Relaxed structures from a DFT study of the reaction Si-H* + GaEt3 → Si-GaEt2* + C2H6 (ligand exchange on a hydrogen-ended surface) on Si(100)-(2×1), with one H on each dimer atom

They can include metastable forms, forms that only their symmetry keeps from distorting, and reference structures, such as a clean host or a free molecule. Many lattices were held, and may come from another functional. Learned potentials proposed many of the starting structures, and made any amorphous part.

A free molecule (6 C, 1 Ga and 15 H atoms), relaxed in r2SCAN+rVV10:
22
pbc="F F F"
Ga -0.015 -0.015 -0.03
C -2.06 -0.676 2.011
C -0.819 -1.224 1.307
H -2.478 -1.386 2.732
H -1.838 0.246 2.557
H -2.854 -0.434 1.297
H -1.05 -2.169 0.797
H -0.042 -1.487 2.036
C -0.12 2.609 -1.411
C -0.887 1.706 -0.446
H 0.056 2.114 -2.371
H -0.652 3.543 -1.621
H 0.862 2.881 -1.013
H -1.079 2.224 0.502
H -1.885 1.476 -0.843
C 2.236 -1.879 -0.513
C 1.647 -0.54 -0.957
H 2.486 -1.874 0.552
H 1.529 -2.699 -0.666
H 3.15 -2.135 -1.059
H 1.435 -0.55 -2.035
H 2.377 0.269 -0.826

A slab (6 C, 1 Ga, 39 H and 56 Si atoms), relaxed in r2SCAN+rVV10 with the first 32 atoms held:
102
Lattice="10.8715 0 0 0 10.8715 0 0 0 27.5" pbc="T T F"
H 0.806 0.806 6.006
H 6.239 0.804 6
H 1.912 1.912 6.006
H 7.35 1.914 6
H 3.524 3.524 6.006
H 8.957 3.522 6
H 4.63 4.63 6.006
H 10.068 4.632 6
H 0.804 6.239 6
H 6.242 6.242 6.006
H 7.348 7.348 6.006
H 1.914 7.35 6
H 3.522 8.957 6
H 8.959 8.959 6.006
H 4.632 10.068 6
H 10.066 10.066 6.006
Si 0 0 6.928
Si 5.436 0 6.928
Si 2.718 2.718 6.928
Si 8.154 2.718 6.928
Si 0 5.436 6.928
Si 5.436 5.436 6.928
Si 2.718 8.154 6.928
Si 8.154 8.154 6.928
Si 4.077 1.359 8.287
Si 9.513 1.359 8.287
Si 1.359 4.077 8.287
Si 6.795 4.077 8.287
Si 4.077 6.795 8.287
Si 9.513 6.795 8.287
Si 1.359 9.513 8.287
Si 6.795 9.513 8.287
Si 8.13 0.025 9.643
Si 5.461 2.695 9.643
Si 10.847 2.741 9.642
Si 8.178 5.41 9.64
Si 2.696 5.458 9.643
Si 0.024 8.131 9.643
Si 5.412 8.178 9.641
Si 2.739 10.849 9.641
Si 1.358 1.36 10.914
Si 4.079 4.076 10.916
Si 6.793 6.79 10.909
Si 9.514 9.516 10.915
Si 6.797 1.361 11.085
Si 9.509 4.074 11.082
Si 1.361 6.795 11.081
Si 4.076 9.515 11.079
Si -0.001 0.005 12.235
Si 2.719 2.716 12.226
Si 5.439 5.434 12.232
Si 8.154 8.147 12.217
Si 5.432 0.005 12.479
Si 8.15 2.722 12.493
Si -0.001 5.432 12.475
Si 2.72 8.156 12.48
Si 9.597 1.297 13.734
Si 4 1.439 13.724
Si 1.434 3.999 13.712
Si 6.716 4.157 13.736
Si 4.156 6.723 13.717
Si 9.435 6.867 13.709
Si 6.86 9.424 13.701
Si 1.289 9.594 13.72
Si 2.219 0.504 14.947
Si 4.91 3.239 14.938
Si 3.214 4.94 14.928
Si 7.653 5.948 14.942
Si 5.946 7.643 14.942
Si 10.377 8.646 14.929
Si 8.672 10.339 14.882
Si 0.525 2.212 14.95
H 2.597 0.125 16.34
H 0.177 2.599 16.346
H 5.248 2.878 16.341
H 2.834 5.315 16.323
H 8.052 5.596 16.334
H 5.572 8.025 16.335
H 10.738 8.278 16.328
H 8.236 10.66 16.286
H 7.586 2.645 16.435
H 5.771 10.691 16.657
H 9.023 3.226 17.255
C 8.08 2.693 17.416
H 10.797 0.115 17.472
C 5.586 0.001 17.724
H 5.231 1.032 17.808
Ga 8.423 0.837 18.032
H 4.754 10.22 18.015
H 6.933 4.456 18.055
C 10.247 0.165 18.423
C 7.202 3.454 18.413
H 9.749 8.916 18.543
H 7.116 9.572 18.55
H 6.265 2.926 18.619
C 6.838 10.633 18.567
H 10.778 0.922 19.015
C 10.275 9.68 19.125
H 0.424 9.315 19.29
H 7.71 3.586 19.373
H 6.626 10.862 19.621
H 9.783 9.723 20.102

A slab (6 C, 1 Ga, 39 H and 56 Si atoms), relaxed in r2SCAN+rVV10 with the first 32 atoms held:
102
Lattice="10.8715 0 0 0 10.8715 0 0 0 27.5" pbc="T T F"
H 0.806 0.806 6.006
H 6.239 0.804 6
H 1.912 1.912 6.006
H 7.35 1.914 6
H 3.524 3.524 6.006
H 8.957 3.522 6
H 4.63 4.63 6.006
H 10.068 4.632 6
H 0.804 6.239 6
H 6.242 6.242 6.006
H 7.348 7.348 6.006
H 1.914 7.35 6
H 3.522 8.957 6
H 8.959 8.959 6.006
H 4.632 10.068 6
H 10.066 10.066 6.006
Si 0 0 6.928
Si 5.436 0 6.928
Si 2.718 2.718 6.928
Si 8.154 2.718 6.928
Si 0 5.436 6.928
Si 5.436 5.436 6.928
Si 2.718 8.154 6.928
Si 8.154 8.154 6.928
Si 4.077 1.359 8.287
Si 9.513 1.359 8.287
Si 1.359 4.077 8.287
Si 6.795 4.077 8.287
Si 4.077 6.795 8.287
Si 9.513 6.795 8.287
Si 1.359 9.513 8.287
Si 6.795 9.513 8.287
Si 8.129 0.023 9.643
Si 5.46 2.691 9.642
Si 10.847 2.743 9.64
Si 8.175 5.415 9.645
Si 2.695 5.458 9.641
Si 0.02 8.131 9.642
Si 5.416 8.176 9.643
Si 2.749 10.847 9.64
Si 1.365 1.36 10.902
Si 4.079 4.076 10.912
Si 6.798 6.801 10.924
Si 9.507 9.51 10.915
Si 6.793 1.357 11.085
Si 9.506 4.072 11.081
Si 1.359 6.795 11.076
Si 4.089 9.517 11.084
Si 0.007 0 12.207
Si 2.717 2.718 12.223
Si 5.441 5.43 12.227
Si 8.146 8.168 12.25
Si 5.446 0 12.502
Si 8.152 2.708 12.488
Si 10.863 5.438 12.47
Si 2.724 8.157 12.468
Si 9.583 1.247 13.701
Si 3.995 1.438 13.724
Si 1.426 4.006 13.703
Si 6.714 4.146 13.73
Si 4.154 6.721 13.704
Si 9.436 6.869 13.718
Si 1.282 9.586 13.694
Si 6.886 9.452 13.772
Si 2.194 0.505 14.917
Si 0.499 2.204 14.9
Si 4.895 3.246 14.933
Si 3.203 4.947 14.92
Si 7.65 5.935 14.938
Si 5.943 7.63 14.936
Si 10.373 8.662 14.917
Si 8.678 10.37 15.02
H 2.526 0.139 16.325
H 0.147 2.562 16.31
H 5.219 2.898 16.346
H 2.828 5.324 16.315
H 8.02 5.565 16.337
H 5.552 7.942 16.341
H 10.811 8.261 16.287
H 7.463 2.646 16.466
H 5.581 0.509 16.745
H 4.595 9.946 17.022
Ga 8.706 0.53 17.207
H 8.941 2.978 17.338
C 8.02 2.378 17.368
C 5.185 10.718 17.522
H 6.992 9.527 17.724
H 0.046 10.595 18.03
H 4.502 0.437 18.138
H 9.412 8.516 18.199
C 6.297 10.1 18.352
C 9.941 10.61 18.536
H 6.254 2.219 18.641
C 7.224 2.723 18.624
H 7.026 3.799 18.689
H 6.857 10.86 18.913
C 9.592 9.207 19.029
H 5.913 9.395 19.095
H 10.045 0.431 19.379
H 7.759 2.437 19.535
H 10.397 8.779 19.637
H 8.688 9.212 19.645

A slab (6 C, 1 Ga, 39 H and 56 Si atoms), relaxed in r2SCAN+rVV10 with the first 32 atoms held:
102
Lattice="10.8715 0 0 0 10.8715 0 0 0 27.5" pbc="T T F"
H 0.806 0.806 6.005
H 6.239 0.804 6
H 1.912 1.912 6.005
H 7.35 1.914 6
H 3.524 3.524 6.005
H 8.957 3.522 6
H 4.63 4.63 6.005
H 10.068 4.632 6
H 0.804 6.239 6
H 6.242 6.242 6.005
H 7.348 7.348 6.005
H 1.914 7.35 6
H 3.522 8.957 6
H 8.959 8.959 6.005
H 4.632 10.068 6
H 10.066 10.066 6.005
Si 0 0 6.928
Si 5.436 0 6.928
Si 2.718 2.718 6.928
Si 8.154 2.718 6.928
Si 0 5.436 6.928
Si 5.436 5.436 6.928
Si 2.718 8.154 6.928
Si 8.154 8.154 6.928
Si 4.077 1.359 8.287
Si 9.513 1.359 8.287
Si 1.359 4.077 8.287
Si 6.795 4.077 8.287
Si 4.077 6.795 8.287
Si 9.513 6.795 8.287
Si 1.359 9.513 8.287
Si 6.795 9.513 8.287
Si 8.13 0.023 9.643
Si 5.459 2.693 9.641
Si 10.848 2.742 9.642
Si 8.177 5.413 9.642
Si 2.693 5.459 9.641
Si 0.021 8.131 9.642
Si 5.414 8.178 9.642
Si 2.742 10.848 9.641
Si 1.361 1.36 10.912
Si 4.076 4.074 10.911
Si 6.796 6.796 10.915
Si 9.511 9.513 10.917
Si 6.796 1.359 11.083
Si 9.51 4.076 11.081
Si 1.356 6.794 11.08
Si 4.079 9.515 11.08
Si 0.004 0.001 12.226
Si 2.719 2.716 12.229
Si 5.437 5.431 12.221
Si 8.153 8.155 12.236
Si 5.435 0.005 12.486
Si 8.15 2.72 12.485
Si 10.867 5.434 12.482
Si 2.718 8.154 12.472
Si 9.601 1.293 13.719
Si 4.001 1.439 13.728
Si 1.434 3.998 13.718
Si 6.713 4.155 13.722
Si 4.151 6.717 13.702
Si 9.432 6.866 13.727
Si 6.86 9.434 13.73
Si 1.291 9.591 13.714
Si 2.217 0.502 14.944
Si 0.519 2.208 14.946
Si 4.918 3.239 14.938
Si 3.219 4.939 14.928
Si 7.634 5.944 14.941
Si 5.928 7.639 14.935
Si 10.387 8.648 14.935
Si 8.688 10.347 14.898
H 2.591 0.113 16.336
H 0.15 2.588 16.34
H 5.275 2.883 16.339
H 2.843 5.322 16.321
H 7.999 5.571 16.334
H 5.52 8.004 16.32
H 10.758 8.296 16.337
H 8.351 10.741 16.312
H 8.291 2.64 16.456
H 5.726 0.536 16.674
H 8.195 8.039 17.175
C 8.26 2.932 17.515
H 8.9 3.817 17.617
C 5.777 0.143 17.699
H 7.234 3.252 17.719
H 5.37 9.998 17.655
Ga 7.687 0.095 18.248
H 3.891 1.095 18.302
H 9.755 1.56 18.282
C 8.056 8.021 18.264
C 8.693 1.794 18.433
H 6.986 7.866 18.437
C 4.933 1.015 18.634
H 8.581 7.131 18.632
H 5.326 2.035 18.704
H 9.637 9.419 18.766
C 8.554 9.312 18.906
H 8.614 2.109 19.483
H 4.913 0.611 19.652
H 8.403 9.274 19.994

A slab (6 C, 1 Ga, 39 H and 56 Si atoms), relaxed in r2SCAN+rVV10 with the first 32 atoms held:
102
Lattice="10.8715 0 0 0 10.8715 0 0 0 27.5" pbc="T T F"
H 0.806 0.806 6.005
H 6.239 0.804 6
H 1.912 1.912 6.005
H 7.35 1.914 6
H 3.524 3.524 6.005
H 8.957 3.522 6
H 4.63 4.63 6.005
H 10.068 4.632 6
H 0.804 6.239 6
H 6.242 6.242 6.005
H 7.348 7.348 6.005
H 1.914 7.35 6
H 3.522 8.957 6
H 8.959 8.959 6.005
H 4.632 10.068 6
H 10.066 10.066 6.005
Si 0 0 6.928
Si 5.436 0 6.928
Si 2.718 2.718 6.928
Si 8.154 2.718 6.928
Si 0 5.436 6.928
Si 5.436 5.436 6.928
Si 2.718 8.154 6.928
Si 8.154 8.154 6.928
Si 4.077 1.359 8.287
Si 9.513 1.359 8.287
Si 1.359 4.077 8.287
Si 6.795 4.077 8.287
Si 4.077 6.795 8.287
Si 9.513 6.795 8.287
Si 1.359 9.513 8.287
Si 6.795 9.513 8.287
Si 8.13 0.023 9.641
Si 5.46 2.693 9.641
Si 10.849 2.742 9.642
Si 8.177 5.414 9.642
Si 2.694 5.459 9.641
Si 0.022 8.13 9.642
Si 5.412 8.178 9.642
Si 2.742 10.849 9.642
Si 1.362 1.361 10.914
Si 4.076 4.075 10.91
Si 6.794 6.797 10.914
Si 9.509 9.512 10.914
Si 6.795 1.357 11.082
Si 9.513 4.078 11.081
Si 1.357 6.794 11.081
Si 4.077 9.514 11.083
Si 2.721 2.718 12.23
Si 5.435 5.433 12.222
Si 8.151 8.154 12.234
Si 0.001 10.87 12.222
Si 5.435 0.002 12.486
Si 8.152 2.72 12.479
Si 0 5.435 12.484
Si 2.716 8.153 12.479
Si 9.598 1.292 13.712
Si 4.002 1.437 13.727
Si 1.437 3.998 13.723
Si 6.714 4.153 13.717
Si 4.153 6.714 13.71
Si 9.431 6.869 13.723
Si 6.862 9.431 13.732
Si 1.279 9.59 13.715
Si 2.213 0.501 14.934
Si 0.514 2.207 14.943
Si 4.93 3.23 14.944
Si 3.227 4.931 14.937
Si 7.644 5.935 14.942
Si 5.935 7.632 14.94
Si 10.371 8.652 14.942
Si 8.674 10.364 14.911
H 2.591 0.107 16.318
H 0.129 2.586 16.334
H 5.316 2.875 16.341
H 2.855 5.314 16.331
H 8.018 5.548 16.333
H 5.532 7.99 16.328
H 10.749 8.271 16.331
H 8.292 10.813 16.302
H 5.581 0.087 16.51
H 7.991 8.156 17.103
H 0.202 10.717 17.201
C 5.292 0.033 17.569
H 4.399 0.659 17.683
H 4.987 9.871 17.758
C 8.147 8.374 18.17
H 6.657 1.536 18.322
C 0.21 10.77 18.296
H 9.143 7.98 18.403
Ga 8.135 10.35 18.379
C 6.426 0.476 18.488
H 9.652 1.519 18.481
H 1.09 0.491 18.575
H 0.375 9.749 18.654
C 9.78 0.487 18.829
H 7.056 6.583 18.81
H 6.076 8.048 18.788
C 7.078 7.663 19
H 6.099 0.411 19.536
H 9.817 0.551 19.926
H 7.248 7.796 20.073

A slab (6 C, 1 Ga, 39 H and 56 Si atoms), relaxed in r2SCAN+rVV10 with the first 32 atoms held:
102
Lattice="10.8715 0 0 0 10.8715 0 0 0 27.5" pbc="T T F"
H 0.806 0.806 6.005
H 6.239 0.804 6
H 1.912 1.912 6.005
H 7.35 1.914 6
H 3.524 3.524 6.005
H 8.957 3.522 6
H 4.63 4.63 6.005
H 10.068 4.632 6
H 0.804 6.239 6
H 6.242 6.242 6.005
H 7.348 7.348 6.005
H 1.914 7.35 6
H 3.522 8.957 6
H 8.959 8.959 6.005
H 4.632 10.068 6
H 10.066 10.066 6.005
Si 0 0 6.928
Si 5.436 0 6.928
Si 2.718 2.718 6.928
Si 8.154 2.718 6.928
Si 0 5.436 6.928
Si 5.436 5.436 6.928
Si 2.718 8.154 6.928
Si 8.154 8.154 6.928
Si 4.077 1.359 8.287
Si 9.513 1.359 8.287
Si 1.359 4.077 8.287
Si 6.795 4.077 8.287
Si 4.077 6.795 8.287
Si 9.513 6.795 8.287
Si 1.359 9.513 8.287
Si 6.795 9.513 8.287
Si 8.131 0.024 9.643
Si 5.46 2.695 9.641
Si 10.847 2.741 9.642
Si 8.177 5.411 9.639
Si 2.694 5.46 9.643
Si 0.023 8.131 9.642
Si 5.411 8.177 9.642
Si 2.741 10.848 9.639
Si 1.361 1.36 10.91
Si 4.079 4.077 10.912
Si 6.792 6.789 10.91
Si 9.514 9.513 10.916
Si 6.796 1.361 11.082
Si 9.511 4.078 11.08
Si 1.357 6.797 11.082
Si 4.073 9.513 11.079
Si 0.007 0.001 12.229
Si 2.719 2.719 12.222
Si 5.438 5.43 12.23
Si 8.152 8.145 12.22
Si 5.429 0.005 12.475
Si 8.15 2.725 12.485
Si 10.868 5.437 12.48
Si 2.716 8.156 12.483
Si 9.602 1.299 13.714
Si 3.997 1.44 13.717
Si 1.437 4.002 13.71
Si 6.716 4.155 13.735
Si 4.153 6.716 13.713
Si 9.427 6.867 13.72
Si 6.855 9.424 13.7
Si 1.286 9.594 13.729
Si 2.217 0.513 14.948
Si 0.518 2.221 14.943
Si 4.92 3.225 14.944
Si 3.221 4.932 14.933
Si 5.933 7.647 14.941
Si 10.367 8.651 14.935
Si 8.669 10.351 14.868
Si 7.642 5.947 14.954
H 8.212 10.763 16.242
H 2.612 0.142 16.338
H 0.147 2.626 16.329
H 5.276 2.842 16.34
H 2.836 5.312 16.324
H 8.025 5.573 16.347
H 5.529 8.04 16.322
H 10.72 8.276 16.333
H 7.952 2.253 16.597
H 0.075 0.308 17.192
H 7.884 8.229 17.291
C 8.001 2.415 17.681
H 9.035 2.694 17.909
H 7.375 3.288 17.899
H 6.524 0.914 18.215
H 0.339 9.794 18.227
Ga 8.718 10.448 18.198
C 10.683 10.752 18.17
C 8.033 8.587 18.32
C 7.561 1.174 18.457
H 9.955 7.592 18.601
H 7.035 8.59 18.773
H 8.577 6.6 19.075
C 8.963 7.626 19.062
H 1.367 1.011 19.227
H 10.655 1.786 19.247
C 0.29 0.816 19.283
H 7.569 1.388 19.535
H 9.109 7.928 20.105
H 0.094 0.393 20.274

A slab (6 C, 1 Ga, 39 H and 56 Si atoms), relaxed in r2SCAN+rVV10 with the first 32 atoms held:
102
Lattice="10.8715 0 0 0 10.8715 0 0 0 27.5" pbc="T T F"
H 0.806 0.806 6.006
H 6.239 0.804 6
H 1.912 1.912 6.006
H 7.35 1.914 6
H 3.524 3.524 6.006
H 8.957 3.522 6
H 4.63 4.63 6.006
H 10.068 4.632 6
H 0.804 6.239 6
H 6.242 6.242 6.006
H 7.348 7.348 6.006
H 1.914 7.35 6
H 3.522 8.957 6
H 8.959 8.959 6.006
H 4.632 10.068 6
H 10.066 10.066 6.006
Si 0 0 6.928
Si 5.436 0 6.928
Si 2.718 2.718 6.928
Si 8.154 2.718 6.928
Si 0 5.436 6.928
Si 5.436 5.436 6.928
Si 2.718 8.154 6.928
Si 8.154 8.154 6.928
Si 4.077 1.359 8.287
Si 9.513 1.359 8.287
Si 1.359 4.077 8.287
Si 6.795 4.077 8.287
Si 4.077 6.795 8.287
Si 9.513 6.795 8.287
Si 1.359 9.513 8.287
Si 6.795 9.513 8.287
Si 8.13 0.023 9.643
Si 5.459 2.694 9.643
Si 10.848 2.742 9.641
Si 8.177 5.414 9.641
Si 2.696 5.458 9.643
Si 0.024 8.129 9.643
Si 5.413 8.178 9.642
Si 2.744 10.848 9.64
Si 1.364 1.361 10.91
Si 4.078 4.075 10.916
Si 6.795 6.796 10.914
Si 9.511 9.512 10.915
Si 6.794 1.357 11.083
Si 9.511 4.077 11.079
Si 1.36 6.793 11.082
Si 4.079 9.515 11.081
Si 0.008 -0.001 12.219
Si 2.72 2.715 12.233
Si 5.44 5.434 12.227
Si 8.151 8.153 12.233
Si 5.433 0.003 12.488
Si 8.151 2.721 12.48
Si -0.001 5.432 12.48
Si 2.723 8.153 12.478
Si 9.602 1.292 13.704
Si 3.999 1.437 13.734
Si 1.433 3.998 13.72
Si 6.718 4.153 13.726
Si 4.158 6.718 13.715
Si 9.434 6.864 13.718
Si 6.858 9.429 13.73
Si 1.29 9.591 13.711
Si 2.21 0.501 14.944
Si 0.512 2.206 14.944
Si 4.92 3.239 14.94
Si 3.219 4.937 14.931
Si 7.652 5.936 14.946
Si 5.945 7.631 14.949
Si 10.381 8.647 14.927
Si 8.687 10.351 14.882
H 2.57 0.105 16.336
H 0.13 2.58 16.337
H 5.281 2.893 16.341
H 2.844 5.316 16.325
H 8.032 5.562 16.34
H 5.563 7.981 16.345
H 10.745 8.283 16.326
H 8.36 10.78 16.286
H 5.546 0.524 16.5
H 8.297 2.389 16.626
H 4.999 9.971 17.364
C 5.518 0.054 17.494
H 8.085 8.233 17.568
C 8.168 2.594 17.697
H 7.138 2.938 17.826
H 8.823 3.44 17.938
H 3.74 1.183 18.122
Ga 7.39 10.624 18.091
C 4.751 0.946 18.474
H 9.527 1.096 18.486
C 8.091 8.816 18.5
H 10.212 9.326 18.486
C 8.465 1.362 18.551
H 5.262 1.899 18.646
C 9.485 8.813 19.124
H 7.371 8.306 19.153
H 9.866 7.8 19.3
H 4.642 0.464 19.451
H 8.286 1.59 19.611
H 9.492 9.335 20.087

A slab (4 C, 1 Ga, 33 H and 56 Si atoms), relaxed in r2SCAN+rVV10 with the first 32 atoms held:
94
Lattice="10.8715 0 0 0 10.8715 0 0 0 27.5" pbc="T T F"
H 0.806 0.806 6.005
H 6.239 0.804 6
H 1.912 1.912 6.005
H 7.35 1.914 6
H 3.524 3.524 6.005
H 8.957 3.522 6
H 4.63 4.63 6.005
H 10.068 4.632 6
H 0.804 6.239 6
H 6.242 6.242 6.005
H 7.348 7.348 6.005
H 1.914 7.35 6
H 3.522 8.957 6
H 8.959 8.959 6.005
H 4.632 10.068 6
H 10.066 10.066 6.005
Si 0 0 6.928
Si 5.436 0 6.928
Si 2.718 2.718 6.928
Si 8.154 2.718 6.928
Si 0 5.436 6.928
Si 5.436 5.436 6.928
Si 2.718 8.154 6.928
Si 8.154 8.154 6.928
Si 4.077 1.359 8.287
Si 9.513 1.359 8.287
Si 1.359 4.077 8.287
Si 6.795 4.077 8.287
Si 4.077 6.795 8.287
Si 9.513 6.795 8.287
Si 1.359 9.513 8.287
Si 6.795 9.513 8.287
Si 8.13 0.023 9.641
Si 5.46 2.692 9.64
Si 10.849 2.742 9.642
Si 8.178 5.412 9.641
Si 2.694 5.459 9.642
Si 0.021 8.131 9.641
Si 5.412 8.177 9.643
Si 2.745 10.847 9.64
Si 1.363 1.358 10.909
Si 4.079 4.075 10.91
Si 6.796 6.794 10.914
Si 9.511 9.512 10.914
Si 6.793 1.358 11.081
Si 9.512 4.079 11.083
Si 1.357 6.797 11.08
Si 4.075 9.511 11.085
Si 0.001 0.002 12.219
Si 2.721 2.717 12.223
Si 5.437 5.432 12.224
Si 8.15 8.156 12.231
Si 8.155 2.714 12.479
Si 10.869 5.444 12.482
Si 2.709 8.155 12.485
Si 5.44 10.866 12.486
Si 9.584 1.269 13.706
Si 3.998 1.43 13.719
Si 1.437 4.003 13.709
Si 6.72 4.15 13.717
Si 4.153 6.715 13.711
Si 9.431 6.881 13.727
Si 6.885 9.442 13.73
Si 1.266 9.592 13.722
Si 2.197 0.513 14.93
Si 0.5 2.215 14.914
Si 4.926 3.223 14.928
Si 3.225 4.928 14.932
Si 7.643 5.94 14.936
Si 5.941 7.641 14.928
Si 10.337 8.685 14.951
Si 8.638 10.407 14.994
H 2.549 0.146 16.333
H 0.147 2.597 16.312
H 5.304 2.844 16.323
H 2.85 5.302 16.329
H 8.012 5.567 16.335
H 5.549 7.979 16.327
H 10.741 8.29 16.335
H 8.143 2.871 16.672
H 5.03 10.386 16.672
Ga 7.84 0.382 17.107
C 8.231 2.26 17.58
C 5.173 10.573 17.743
H 9.298 2.294 17.84
H 4.955 0.76 17.913
H 6.761 9.126 18.093
C 6.588 10.199 18.207
H 4.403 9.995 18.266
H 6.321 2.858 18.453
C 7.382 2.825 18.716
H 7.68 3.847 18.975
H 6.718 10.445 19.266
H 7.469 2.222 19.625

A slab (4 C, 1 Ga, 33 H and 56 Si atoms), relaxed in r2SCAN+rVV10 with the first 32 atoms held:
94
Lattice="10.8715 0 0 0 10.8715 0 0 0 27.5" pbc="T T F"
H 0.806 0.806 6.005
H 6.239 0.804 6
H 1.912 1.912 6.005
H 7.35 1.914 6
H 3.524 3.524 6.005
H 8.957 3.522 6
H 4.63 4.63 6.005
H 10.068 4.632 6
H 0.804 6.239 6
H 6.242 6.242 6.005
H 7.348 7.348 6.005
H 1.914 7.35 6
H 3.522 8.957 6
H 8.959 8.959 6.005
H 4.632 10.068 6
H 10.066 10.066 6.005
Si 0 0 6.928
Si 5.436 0 6.928
Si 2.718 2.718 6.928
Si 8.154 2.718 6.928
Si 0 5.436 6.928
Si 5.436 5.436 6.928
Si 2.718 8.154 6.928
Si 8.154 8.154 6.928
Si 4.077 1.359 8.287
Si 9.513 1.359 8.287
Si 1.359 4.077 8.287
Si 6.795 4.077 8.287
Si 4.077 6.795 8.287
Si 9.513 6.795 8.287
Si 1.359 9.513 8.287
Si 6.795 9.513 8.287
Si 8.131 0.023 9.641
Si 5.461 2.692 9.639
Si 10.849 2.743 9.644
Si 8.178 5.411 9.64
Si 2.693 5.46 9.642
Si 0.022 8.131 9.64
Si 5.41 8.177 9.644
Si 2.742 10.847 9.641
Si 1.36 1.357 10.912
Si 4.079 4.074 10.907
Si 6.796 6.793 10.911
Si 9.512 9.512 10.913
Si 6.796 1.358 11.08
Si 9.514 4.082 11.085
Si 1.356 6.798 11.082
Si 4.07 9.51 11.086
Si 10.87 0.001 12.225
Si 2.721 2.718 12.221
Si 5.436 5.432 12.22
Si 8.151 8.155 12.225
Si 8.161 2.713 12.478
Si 10.87 5.449 12.49
Si 2.703 8.154 12.492
Si 5.439 10.864 12.477
Si 9.582 1.265 13.715
Si 4.001 1.427 13.71
Si 1.44 4.001 13.713
Si 6.725 4.151 13.709
Si 4.153 6.712 13.712
Si 9.431 6.892 13.735
Si 6.886 9.443 13.715
Si 1.259 9.593 13.735
Si 2.209 0.511 14.932
Si 0.508 2.21 14.92
Si 4.935 3.217 14.919
Si 3.231 4.922 14.936
Si 7.641 5.942 14.932
Si 5.943 7.644 14.919
Si 10.317 8.706 14.971
Si 8.6 10.424 15.013
H 2.586 0.145 16.332
H 0.168 2.599 16.319
H 5.328 2.825 16.31
H 2.862 5.293 16.335
H 8.006 5.565 16.332
H 5.553 7.984 16.318
H 10.724 8.302 16.351
H 8.508 2.91 16.675
H 5.244 10.518 16.669
Ga 7.543 0.61 16.938
C 8.342 2.3 17.575
C 5.853 10.677 17.57
H 9.351 2.052 17.928
H 6.1 9.665 17.916
H 4.768 1.56 18.281
H 6.583 3.387 18.275
C 5.06 0.566 18.629
C 7.575 3.095 18.629
H 4.14 0.033 18.895
H 8.106 4.016 18.896
H 5.634 0.702 19.549
H 7.434 2.522 19.549

A slab (4 C, 1 Ga, 33 H and 56 Si atoms), relaxed in r2SCAN+rVV10 with the first 32 atoms held:
94
Lattice="10.8715 0 0 0 10.8715 0 0 0 27.5" pbc="T T F"
H 0.806 0.806 6.005
H 6.239 0.804 6
H 1.912 1.912 6.005
H 7.35 1.914 6
H 3.524 3.524 6.005
H 8.957 3.522 6
H 4.63 4.63 6.005
H 10.068 4.632 6
H 0.804 6.239 6
H 6.242 6.242 6.005
H 7.348 7.348 6.005
H 1.914 7.35 6
H 3.522 8.957 6
H 8.959 8.959 6.005
H 4.632 10.068 6
H 10.066 10.066 6.005
Si 0 0 6.928
Si 5.436 0 6.928
Si 2.718 2.718 6.928
Si 8.154 2.718 6.928
Si 0 5.436 6.928
Si 5.436 5.436 6.928
Si 2.718 8.154 6.928
Si 8.154 8.154 6.928
Si 4.077 1.359 8.287
Si 9.513 1.359 8.287
Si 1.359 4.077 8.287
Si 6.795 4.077 8.287
Si 4.077 6.795 8.287
Si 9.513 6.795 8.287
Si 1.359 9.513 8.287
Si 6.795 9.513 8.287
Si 8.129 0.025 9.642
Si 5.46 2.695 9.642
Si 10.847 2.741 9.641
Si 8.178 5.409 9.64
Si 2.694 5.46 9.642
Si 0.022 8.132 9.641
Si 5.413 8.177 9.641
Si 2.743 10.848 9.642
Si 1.357 1.358 10.912
Si 4.077 4.077 10.913
Si 6.794 6.79 10.909
Si 9.512 9.514 10.914
Si 6.796 1.362 11.084
Si 9.509 4.072 11.082
Si 1.357 6.795 11.08
Si 4.081 9.514 11.081
Si 10.866 0.007 12.229
Si 2.716 2.717 12.223
Si 5.436 5.436 12.228
Si 8.153 8.148 12.219
Si 5.443 -0.001 12.485
Si 8.153 2.716 12.492
Si 10.867 5.433 12.476
Si 2.716 8.159 12.475
Si 9.584 1.275 13.732
Si 3.999 1.436 13.716
Si 1.432 4.002 13.713
Si 6.714 4.156 13.729
Si 4.151 6.725 13.711
Si 9.431 6.869 13.712
Si 6.894 9.439 13.716
Si 1.28 9.592 13.712
Si 2.209 0.507 14.931
Si 0.508 2.212 14.933
Si 4.91 3.236 14.932
Si 3.215 4.941 14.927
Si 7.642 5.951 14.94
Si 5.94 7.656 14.926
Si 10.359 8.662 14.919
Si 8.665 10.374 14.985
H 2.587 0.131 16.327
H 0.149 2.589 16.333
H 5.253 2.869 16.336
H 2.841 5.315 16.323
H 8.024 5.586 16.336
H 5.552 8.037 16.32
H 10.753 8.268 16.306
H 7.885 2.662 16.433
Ga 7.914 10.525 17.258
C 7.908 2.604 17.528
H 7.893 7.988 17.607
H 6.163 1.346 17.812
H 8.959 2.655 17.826
H 7.417 3.508 17.907
C 7.238 1.331 18.04
C 7.955 8.842 18.29
H 8.962 8.794 18.727
H 5.879 8.769 18.963
H 7.306 1.26 19.132
C 6.89 8.756 19.383
H 6.982 7.835 19.969
H 6.959 9.595 20.082
